Relaxed structures from a DFT study of Hf on Si's site at the extrinsic stacking fault on (111) in Si (Fd-3m)

They can include metastable forms, forms that only their symmetry keeps from distorting, and reference structures, such as a clean host or a free molecule. Many lattices were held, and may come from another functional. Learned potentials proposed many of the starting structures, and made any amorphous part.

A periodic cell with the fault and a point defect at one site (1 Hf and 239 Si atoms), relaxed in r2SCAN:
240
Lattice="11.54 -6.6626 0 0 13.3252 0 0 0 31.4439" pbc="T T T"
Si 9.614 -3.333 2.333
Si 3.844 -0.002 2.334
Si 7.691 -0.002 2.336
Si 11.538 -0.008 2.329
Si 1.921 3.329 2.333
Si 5.773 3.332 2.329
Si 9.614 3.329 2.334
Si 3.844 6.661 2.336
Si 7.691 6.661 2.334
Si 11.538 6.661 2.338
Si 1.921 9.992 2.333
Si 5.763 9.995 2.329
Si 11.538 -4.443 3.121
Si 5.767 -1.112 3.119
Si 9.615 -1.113 3.119
Si 3.85 2.222 3.106
Si 7.692 2.22 3.119
Si 11.538 2.212 3.107
Si 1.921 5.549 3.119
Si 5.769 5.551 3.119
Si 9.614 5.55 3.121
Si 3.844 8.882 3.119
Si 7.685 8.885 3.107
Si 1.922 12.212 3.121
Si 11.538 -4.443 5.476
Si 5.767 -1.111 5.474
Si 9.615 -1.114 5.474
Si 3.856 2.225 5.456
Si 7.693 2.219 5.474
Si 11.538 2.206 5.456
Si 1.922 5.548 5.474
Si 9.614 5.55 5.476
Si 5.77 5.552 5.474
Si 3.843 8.882 5.474
Si 7.681 8.888 5.456
Si 1.922 12.213 5.476
Si 1.939 1.119 6.239
Si 11.538 4.42 6.239
Si 9.598 7.781 6.239
Si 7.69 -2.223 6.255
Si 11.538 -2.222 6.261
Si 5.77 1.111 6.256
Si 9.616 1.107 6.255
Si 3.847 4.44 6.256
Si 7.691 4.44 6.261
Si 1.921 7.769 6.255
Si 5.767 7.773 6.256
Si 3.845 11.102 6.261
Si 7.691 -2.223 8.611
Si 11.538 -2.218 8.618
Si 1.942 1.12 8.587
Si 5.769 1.109 8.611
Si 9.615 1.108 8.611
Si 3.845 4.44 8.611
Si 7.688 4.438 8.618
Si 11.538 4.416 8.587
Si 1.922 7.771 8.611
Si 5.768 7.771 8.611
Si 9.595 7.783 8.587
Si 3.849 11.1 8.618
Si 11.538 6.661 9.254
Si 9.615 -3.329 9.399
Si 3.849 -0.004 9.399
Si 7.692 -0.002 9.394
Si 11.538 0.003 9.403
Si 1.922 3.333 9.399
Si 5.765 3.327 9.404
Si 9.612 3.327 9.399
Si 3.845 6.661 9.394
Si 7.688 6.659 9.399
Si 1.925 9.99 9.399
Si 5.772 9.99 9.403
Si 7.691 -0.002 11.746
Si 3.844 6.661 11.746
Si 9.579 -3.281 11.754
Si 3.907 0.003 11.754
Si 11.539 -0.001 11.759
Si 5.768 3.329 11.759
Si 9.588 3.273 11.754
Si 1.957 3.38 11.754
Si 7.63 6.666 11.754
Si 1.948 9.936 11.754
Si 5.769 9.992 11.759
Hf 11.536 6.66 11.862
Si 5.804 -1.117 12.546
Si 9.601 -1.077 12.546
Si 7.669 2.19 12.545
Si 5.732 5.546 12.545
Si 1.935 5.584 12.546
Si 3.868 8.852 12.546
Si 11.538 -4.197 12.624
Si 3.847 2.22 12.557
Si 11.539 2.216 12.557
Si 9.399 5.426 12.625
Si 7.689 8.883 12.557
Si 2.135 12.09 12.624
Si 5.773 -1.113 14.921
Si 9.612 -1.108 14.921
Si 3.843 2.218 14.931
Si 7.688 2.215 14.921
Si 11.537 2.219 14.931
Si 5.762 5.55 14.921
Si 1.923 5.555 14.921
Si 3.847 8.877 14.921
Si 7.691 8.881 14.931
Si 11.537 -4.408 14.962
Si 9.583 5.532 14.963
Si 1.951 12.195 14.962
Si 9.602 -3.322 15.731
Si 3.859 0.002 15.731
Si 7.69 -0.002 15.716
Si 11.537 -0.003 15.713
Si 1.931 3.34 15.731
Si 5.768 3.329 15.713
Si 9.61 3.314 15.731
Si 3.844 6.66 15.716
Si 7.675 6.664 15.731
Si 11.537 6.66 15.685
Si 1.925 9.976 15.731
Si 5.766 9.992 15.713
Si 11.537 6.66 18.048
Si 9.607 -3.328 18.077
Si 3.851 0.001 18.077
Si 7.69 -0.002 18.068
Si 11.537 -0.004 18.065
Si 1.927 3.334 18.077
Si 5.768 3.33 18.066
Si 9.612 3.321 18.077
Si 3.844 6.66 18.068
Si 7.682 6.664 18.077
Si 1.922 9.983 18.077
Si 5.765 9.993 18.066
Si 1.919 1.108 18.848
Si 11.537 4.44 18.848
Si 9.614 7.77 18.848
Si 7.684 -2.22 18.86
Si 11.537 -2.223 18.856
Si 5.772 1.112 18.86
Si 9.614 1.101 18.86
Si 3.849 4.442 18.86
Si 7.69 4.439 18.856
Si 1.919 7.764 18.86
Si 5.761 7.775 18.86
Si 3.844 11.102 18.856
Si 7.687 -2.222 21.232
Si 11.536 -2.223 21.228
Si 1.919 1.108 21.223
Si 5.768 1.11 21.232
Si 9.613 1.105 21.232
Si 3.846 4.44 21.232
Si 7.689 4.439 21.228
Si 11.536 4.441 21.222
Si 1.919 7.768 21.232
Si 5.764 7.773 21.232
Si 9.614 7.77 21.222
Si 3.843 11.102 21.228
Si 9.612 -3.334 22.013
Si 3.843 -0.001 22.013
Si 7.69 -0.002 22.019
Si 11.536 -0.004 22.019
Si 1.92 3.329 22.013
Si 5.768 3.33 22.019
Si 9.614 3.329 22.013
Si 3.843 6.66 22.019
Si 7.69 6.662 22.013
Si 11.536 6.661 22.011
Si 1.919 9.991 22.013
Si 5.765 9.992 22.019
Si 9.612 -3.334 24.365
Si 3.842 -0.002 24.365
Si 7.689 -0.002 24.37
Si 11.536 -0.003 24.369
Si 1.919 3.328 24.365
Si 5.766 3.329 24.37
Si 9.613 3.329 24.365
Si 3.842 6.66 24.37
Si 7.69 6.661 24.365
Si 11.536 6.66 24.363
Si 1.919 9.992 24.365
Si 5.765 9.992 24.369
Si 11.536 -4.445 25.148
Si 3.843 2.219 25.15
Si 11.536 2.219 25.15
Si 9.613 5.55 25.148
Si 7.69 8.881 25.15
Si 1.919 12.213 25.148
Si 5.765 -1.112 25.15
Si 9.613 -1.114 25.15
Si 7.69 2.219 25.15
Si 1.92 5.549 25.15
Si 5.767 5.551 25.15
Si 3.842 8.882 25.15
Si 11.536 -4.445 27.502
Si 5.766 -1.112 27.504
Si 9.613 -1.113 27.504
Si 3.843 2.218 27.504
Si 7.69 2.219 27.504
Si 11.536 2.219 27.504
Si 1.92 5.549 27.504
Si 5.767 5.55 27.504
Si 9.614 5.55 27.501
Si 3.842 8.881 27.504
Si 7.69 8.881 27.504
Si 1.919 12.213 27.502
Si 7.689 -2.223 28.287
Si 11.536 -2.224 28.285
Si 1.919 1.108 28.287
Si 5.767 1.108 28.287
Si 9.613 1.108 28.287
Si 3.843 4.44 28.287
Si 7.691 4.44 28.285
Si 11.536 4.44 28.287
Si 1.92 7.771 28.287
Si 5.766 7.771 28.287
Si 9.614 7.771 28.287
Si 3.842 11.103 28.285
Si 7.69 -2.223 30.641
Si 11.537 -2.225 30.637
Si 1.92 1.108 30.641
Si 5.767 1.108 30.641
Si 9.613 1.108 30.641
Si 3.844 4.44 30.641
Si 7.692 4.441 30.637
Si 11.537 4.44 30.641
Si 1.92 7.771 30.641
Si 5.767 7.771 30.641
Si 9.614 7.771 30.641
Si 3.842 11.103 30.637
Si 9.614 -3.333 31.424
Si 3.844 -0.002 31.424
Si 7.69 -0.002 31.426
Si 11.537 -0.005 31.42
Si 1.92 3.329 31.424
Si 5.77 3.331 31.42
Si 9.614 3.33 31.424
Si 3.844 6.661 31.426
Si 7.691 6.66 31.424
Si 11.537 6.661 31.427
Si 1.921 9.992 31.424
Si 5.764 9.993 31.42

A periodic cell with the fault and a point defect at one site (1 Hf and 239 Si atoms), relaxed in r2SCAN:
240
Lattice="11.54 -6.6626 0 0 13.3252 0 0 0 31.4439" pbc="T T T"
Si 9.62 -3.34 2.348
Si 3.841 -0.006 2.348
Si 7.693 -0.004 2.34
Si 1.919 3.323 2.348
Si 9.618 3.332 2.348
Si 3.846 6.658 2.34
Si 7.699 6.657 2.348
Si 1.922 9.995 2.348
Si 0 13.321 2.346
Si 5.761 3.322 2.351
Si 0 6.669 2.351
Si 5.779 9.984 2.351
Si 5.769 -1.115 3.123
Si 9.618 -1.116 3.124
Si 0 2.211 3.144
Si 3.836 2.21 3.148
Si 7.694 2.218 3.123
Si 1.922 5.547 3.124
Si 5.771 5.547 3.123
Si 9.621 5.551 3.144
Si 0 8.892 3.148
Si 3.847 8.881 3.123
Si 7.705 8.872 3.147
Si 1.919 12.213 3.144
Si 5.767 -1.115 5.477
Si 9.619 -1.116 5.477
Si 0 2.205 5.506
Si 3.824 2.204 5.511
Si 7.694 2.22 5.477
Si 1.921 5.547 5.477
Si 5.773 5.548 5.476
Si 9.628 5.555 5.507
Si 0 8.907 5.512
Si 3.846 8.883 5.477
Si 7.716 8.867 5.511
Si 1.913 12.218 5.506
Si 7.692 -2.225 6.255
Si 1.902 1.095 6.344
Si 5.771 1.109 6.255
Si 9.618 1.106 6.256
Si 0 4.434 6.266
Si 3.849 4.438 6.255
Si 7.697 4.44 6.265
Si 1.922 7.768 6.256
Si 5.77 7.771 6.255
Si 9.639 7.757 6.344
Si 0 11.126 6.345
Si 3.844 11.103 6.265
Si 7.691 -2.222 8.605
Si 5.772 1.109 8.605
Si 9.617 1.107 8.605
Si 0 4.44 8.62
Si 3.849 4.44 8.605
Si 7.693 4.44 8.62
Si 1.923 7.769 8.605
Si 5.768 7.771 8.605
Si 3.847 11.102 8.62
Si 1.844 1.063 8.726
Si 9.696 7.726 8.726
Si 0 11.194 8.727
Si 9.61 -3.337 9.383
Si 3.847 0.006 9.383
Si 7.694 -0.002 9.39
Si 1.931 3.325 9.383
Si 5.769 3.328 9.391
Si 9.624 3.325 9.383
Si 0 6.663 9.392
Si 3.847 6.66 9.39
Si 7.694 6.669 9.383
Si 1.917 9.988 9.383
Si 5.772 9.991 9.391
Si 0 -0.001 9.847
Si 9.546 -3.243 11.725
Si 3.958 0.016 11.725
Si 7.693 -0.002 11.74
Si 9.576 3.226 11.725
Si 5.771 3.329 11.744
Si 1.995 3.419 11.725
Si 0 6.663 11.745
Si 3.847 6.66 11.74
Si 7.582 6.679 11.725
Si 1.965 9.887 11.725
Si 5.77 9.992 11.744
Si 7.688 -4.439 12.539
Si 5.822 -1.126 12.543
Si 9.602 -1.058 12.543
Si 3.853 2.223 12.539
Si 7.657 2.18 12.543
Si 0 2.522 12.474
Si 9.355 5.4 12.475
Si 5.718 5.537 12.543
Si 1.937 5.604 12.543
Si 3.884 8.842 12.543
Si 0.001 8.877 12.54
Si 2.183 12.063 12.473
Hf 0 0 12.757
Si 1.982 -1.146 14.84
Si 0 2.287 14.841
Si 9.558 5.517 14.841
Si 7.684 -4.438 14.907
Si 5.777 -1.111 14.91
Si 9.613 -1.107 14.911
Si 3.856 2.225 14.907
Si 7.691 2.214 14.91
Si 1.927 5.556 14.911
Si 5.764 5.552 14.91
Si 0 8.872 14.908
Si 3.849 8.877 14.91
Si 0 -0.001 15.6
Si 9.606 -3.333 15.691
Si 3.851 0.007 15.691
Si 7.693 -0.001 15.71
Si 1.933 3.33 15.691
Si 5.775 3.333 15.703
Si 9.622 3.322 15.691
Si 0 6.655 15.704
Si 3.847 6.661 15.71
Si 7.688 6.67 15.691
Si 1.918 9.984 15.691
Si 5.764 9.996 15.703
Si 9.617 -3.329 18.042
Si 3.85 -0.002 18.042
Si 1.924 3.333 18.042
Si 9.614 3.328 18.043
Si 7.69 6.66 18.042
Si 1.927 9.991 18.043
Si 0 13.323 17.993
Si 5.771 -3.332 18.052
Si 7.694 -0.001 18.058
Si 5.77 3.33 18.052
Si 0 6.662 18.053
Si 3.847 6.662 18.058
Si 9.619 -5.555 18.812
Si 3.847 -2.222 18.836
Si 7.694 -2.222 18.841
Si 1.921 1.108 18.812
Si 5.77 1.11 18.841
Si 9.617 1.109 18.842
Si 0 4.44 18.836
Si 3.846 4.44 18.841
Si 7.694 4.441 18.836
Si 1.923 7.772 18.841
Si 5.771 7.773 18.841
Si 0 11.105 18.813
Si 9.623 -5.557 21.196
Si 3.847 -2.222 21.211
Si 7.694 -2.223 21.215
Si 1.917 1.106 21.196
Si 5.769 1.109 21.215
Si 9.617 1.111 21.215
Si 0 4.441 21.211
Si 3.846 4.44 21.215
Si 7.693 4.441 21.211
Si 1.923 7.773 21.215
Si 5.771 7.772 21.215
Si 0 11.11 21.196
Si 5.77 -3.332 22.003
Si 9.619 -3.337 21.996
Si 0 -0.001 21.999
Si 3.843 0 21.997
Si 7.694 -0.001 22.004
Si 1.922 3.326 21.996
Si 5.77 3.331 22.003
Si 9.62 3.334 21.997
Si 0 6.661 22.004
Si 3.847 6.662 22.004
Si 7.698 6.663 21.996
Si 1.921 9.996 21.997
Si 9.617 -3.336 24.353
Si 3.844 -0.001 24.354
Si 7.693 -0.002 24.359
Si 1.923 3.327 24.353
Si 5.771 3.33 24.358
Si 9.619 3.331 24.354
Si 0 6.66 24.358
Si 3.847 6.661 24.359
Si 7.696 6.662 24.354
Si 1.921 9.994 24.354
Si 5.769 9.993 24.358
Si 0 13.323 24.356
Si 5.768 -1.111 25.142
Si 9.617 -1.114 25.143
Si 0 2.219 25.143
Si 3.847 2.219 25.142
Si 7.695 2.22 25.142
Si 1.923 5.548 25.143
Si 5.772 5.551 25.142
Si 9.617 5.551 25.143
Si 0 8.882 25.142
Si 3.845 8.883 25.143
Si 7.693 8.882 25.142
Si 1.923 12.213 25.143
Si 5.769 -1.114 27.501
Si 9.617 -1.114 27.501
Si 0 2.219 27.501
Si 3.846 2.217 27.499
Si 7.694 2.218 27.501
Si 1.923 5.548 27.501
Si 5.771 5.549 27.5
Si 9.616 5.549 27.501
Si 0 8.881 27.5
Si 3.846 8.881 27.501
Si 7.694 8.88 27.499
Si 1.924 12.211 27.501
Si 7.693 -2.225 28.287
Si 1.923 1.107 28.287
Si 5.77 1.107 28.287
Si 9.617 1.108 28.287
Si 0 4.439 28.291
Si 3.847 4.438 28.287
Si 7.693 4.438 28.291
Si 1.923 7.77 28.287
Si 5.771 7.77 28.287
Si 9.617 7.77 28.286
Si 0 11.102 28.287
Si 3.847 11.101 28.291
Si 7.695 -2.226 30.645
Si 1.922 1.106 30.643
Si 5.768 1.105 30.645
Si 9.617 1.108 30.645
Si 0 4.44 30.65
Si 3.845 4.436 30.645
Si 7.691 4.436 30.65
Si 1.923 7.771 30.645
Si 5.772 7.768 30.645
Si 9.618 7.768 30.643
Si 0 11.101 30.644
Si 3.849 11.099 30.65
Si 9.618 -3.338 31.434
Si 3.844 -0.004 31.434
Si 7.693 -0.004 31.429
Si 1.922 3.325 31.434
Si 5.766 3.324 31.436
Si 9.618 3.329 31.434
Si 0 6.663 31.436
Si 3.847 6.658 31.429
Si 7.696 6.658 31.434
Si 1.922 9.992 31.434
Si 5.775 9.987 31.436
Si 0 13.321 31.432

A periodic cell with the fault and a point defect at one site (1 Hf and 239 Si atoms), relaxed in r2SCAN:
240
Lattice="11.54 -6.6626 0 0 13.3252 0 0 0 31.4439" pbc="T T T"
Si 9.588 -3.326 2.336
Si 3.845 -0.206 2.257
Si 7.695 -0.002 2.332
Si 11.521 0.022 2.335
Si 9.646 3.336 2.336
Si 1.743 3.433 2.256
Si 5.954 3.437 2.254
Si 3.846 6.664 2.332
Si 7.712 6.685 2.336
Si 11.537 6.661 2.332
Si 1.914 9.967 2.336
Si 5.78 9.966 2.336
Si 7.693 -4.441 3.127
Si 11.489 -4.445 3.126
Si 5.796 -1.153 3.126
Si 9.615 -1.11 3.124
Hf 3.849 2.223 3.131
Si 7.744 2.218 3.126
Si 1.9 5.596 3.126
Si 5.793 5.597 3.126
Si 9.616 5.552 3.124
Si 0.001 8.883 3.127
Si 3.846 8.882 3.124
Si 1.895 12.173 3.126
Si 11.536 -4.44 5.485
Si 5.767 -1.116 5.485
Si 9.612 -1.11 5.481
Si 7.695 2.223 5.484
Si 11.538 2.22 5.484
Si 1.917 5.552 5.485
Si 5.773 5.552 5.484
Si 9.618 5.553 5.48
Si 3.845 8.879 5.481
Si 7.692 8.883 5.484
Si 1.923 12.21 5.484
Si 3.845 2.22 5.715
Si 7.692 -2.222 6.271
Si 11.535 -2.22 6.269
Si 1.891 1.092 6.314
Si 5.8 1.092 6.314
Si 9.616 1.11 6.271
Si 7.696 4.443 6.269
Si 11.539 4.441 6.271
Si 3.845 4.477 6.314
Si 1.921 7.772 6.271
Si 5.769 7.772 6.271
Si 9.615 7.772 6.271
Si 3.845 11.099 6.269
Si 7.693 -2.223 8.628
Si 11.536 -2.222 8.625
Si 9.616 1.107 8.628
Si 7.692 4.441 8.625
Si 11.535 4.439 8.628
Si 1.921 7.774 8.628
Si 5.767 7.774 8.628
Si 9.612 7.77 8.628
Si 3.844 11.102 8.625
Si 1.898 1.096 8.658
Si 5.79 1.096 8.659
Si 3.844 4.467 8.659
Si 5.768 -3.331 9.41
Si 9.615 -3.335 9.41
Si 3.844 -0.003 9.411
Si 7.707 -0.011 9.434
Si 1.919 3.331 9.411
Si 5.769 3.331 9.411
Si 9.613 3.328 9.41
Si -0.001 6.661 9.41
Si 3.844 6.68 9.434
Si 7.689 6.661 9.41
Si 11.521 6.652 9.434
Si 1.919 9.994 9.41
Si 9.614 -3.334 11.764
Si 3.843 -0.003 11.764
Si 7.699 -0.007 11.779
Si 11.537 -0.002 11.764
Si 1.918 3.33 11.764
Si 5.767 3.33 11.764
Si 9.612 3.328 11.764
Si 3.843 6.671 11.779
Si 7.689 6.66 11.764
Si 11.527 6.655 11.779
Si 1.919 9.993 11.764
Si 5.767 9.993 11.764
Si 3.843 2.219 12.548
Si 11.536 -4.445 12.552
Si 5.768 -1.113 12.552
Si 9.62 -1.116 12.56
Si 7.691 2.218 12.552
Si 11.536 2.219 12.551
Si 9.606 5.546 12.559
Si 1.92 5.551 12.552
Si 5.766 5.551 12.552
Si 3.843 8.89 12.559
Si 7.69 8.882 12.55
Si 1.919 12.212 12.552
Si 11.536 -4.444 14.924
Si 5.767 -1.113 14.924
Si 9.617 -1.114 14.929
Si 3.843 2.219 14.921
Si 7.69 2.219 14.924
Si 11.537 2.219 14.924
Si 9.61 5.548 14.929
Si 1.92 5.55 14.924
Si 5.767 5.55 14.924
Si 3.843 8.885 14.929
Si 7.69 8.882 14.924
Si 1.92 12.213 14.924
Si 9.613 -3.335 15.712
Si 3.843 -0.002 15.709
Si 7.691 -0.003 15.709
Si 11.538 -0.001 15.712
Si 1.92 3.329 15.709
Si 5.766 3.329 15.709
Si 9.613 3.328 15.712
Si 3.843 6.661 15.709
Si 7.688 6.661 15.712
Si 11.536 6.66 15.709
Si 1.919 9.993 15.712
Si 5.768 9.993 15.712
Si 9.615 -3.334 18.061
Si 3.844 -0.001 18.058
Si 7.691 -0.002 18.059
Si 11.538 -0.001 18.061
Si 1.921 3.33 18.058
Si 5.768 3.33 18.058
Si 9.614 3.329 18.061
Si 3.844 6.661 18.059
Si 7.69 6.661 18.061
Si 11.538 6.661 18.059
Si 1.921 9.993 18.061
Si 5.768 9.993 18.061
Si 7.691 -2.222 18.845
Si 11.538 -2.223 18.845
Si 1.921 1.109 18.844
Si 5.767 1.109 18.844
Si 9.614 1.108 18.845
Si 3.844 4.439 18.844
Si 7.69 4.44 18.845
Si 11.537 4.44 18.845
Si 1.921 7.772 18.845
Si 5.767 7.772 18.845
Si 9.614 7.771 18.845
Si 3.844 11.103 18.845
Si 7.692 -2.222 21.217
Si 1.923 1.11 21.215
Si 5.767 1.11 21.215
Si 9.615 1.109 21.217
Si -0.001 4.441 21.218
Si 3.845 4.439 21.215
Si 7.692 4.441 21.218
Si 11.539 4.441 21.217
Si 1.922 7.772 21.217
Si 5.769 7.772 21.217
Si 9.615 7.772 21.217
Si 3.845 11.104 21.218
Si 9.615 -3.332 22.004
Si 0.001 0 21.999
Si 3.846 0 22.004
Si 7.691 0 21.999
Si 1.923 3.33 22.004
Si 5.769 3.33 22.004
Si 9.616 3.33 22.004
Si -0.001 6.662 22.004
Si 3.846 6.66 21.999
Si 7.692 6.662 22.004
Si 1.922 9.993 22.004
Si 5.769 9.993 22.004
Si 0.003 0.002 24.348
Si 7.69 0.002 24.348
Si 3.846 6.658 24.348
Si 9.615 -3.331 24.355
Si 3.846 0 24.357
Si 1.923 3.331 24.357
Si 5.769 3.331 24.357
Si 9.617 3.331 24.355
Si -0.001 6.663 24.355
Si 7.694 6.663 24.355
Si 1.923 9.992 24.355
Si 5.77 9.993 24.355
Si 7.693 -4.442 25.14
Si 1.923 -1.111 25.136
Si 5.77 -1.111 25.136
Si 9.611 -1.107 25.13
Si -0.001 2.22 25.136
Si 3.847 2.221 25.142
Si 7.694 2.22 25.137
Si 1.923 5.553 25.137
Si 5.77 5.553 25.137
Si 9.623 5.555 25.129
Si 0 8.883 25.14
Si 3.847 8.877 25.13
Si 7.694 -4.442 27.494
Si 11.539 -4.441 27.49
Si 5.77 -1.112 27.49
Si 9.606 -1.104 27.48
Si 3.847 2.221 27.497
Si 7.695 2.222 27.49
Si 1.922 5.553 27.49
Si 5.772 5.553 27.49
Si 9.629 5.559 27.479
Si 0 8.884 27.494
Si 3.847 8.871 27.48
Si 1.924 12.213 27.49
Si 9.618 -5.551 28.278
Si 7.692 -2.22 28.278
Si 11.527 -2.213 28.253
Si 1.922 1.11 28.277
Si 5.772 1.11 28.278
Si 9.616 1.112 28.278
Si 3.847 4.444 28.277
Si 7.708 4.45 28.252
Si 1.923 7.772 28.278
Si 5.771 7.772 28.278
Si 0.002 11.105 28.278
Si 3.847 11.089 28.253
Si 9.616 -5.551 30.634
Si 7.693 -2.222 30.634
Si 11.521 -2.21 30.598
Si 1.919 1.107 30.632
Si 5.775 1.108 30.633
Si 9.618 1.112 30.634
Si 3.847 4.448 30.632
Si 7.713 4.453 30.597
Si 1.923 7.773 30.634
Si 5.771 7.773 30.634
Si 0.001 11.104 30.634
Si 3.847 11.083 30.598
Si 5.77 -3.332 31.42
Si 9.616 -3.33 31.42
Si 3.847 -0.029 31.372
Si 7.697 -0.001 31.421
Si 1.898 3.346 31.371
Si 5.797 3.347 31.37
Si 9.618 3.332 31.42
Si -0.001 6.663 31.42
Si 3.847 6.666 31.421
Si 7.695 6.663 31.42
Si 11.538 6.661 31.421
Si 1.924 9.993 31.42
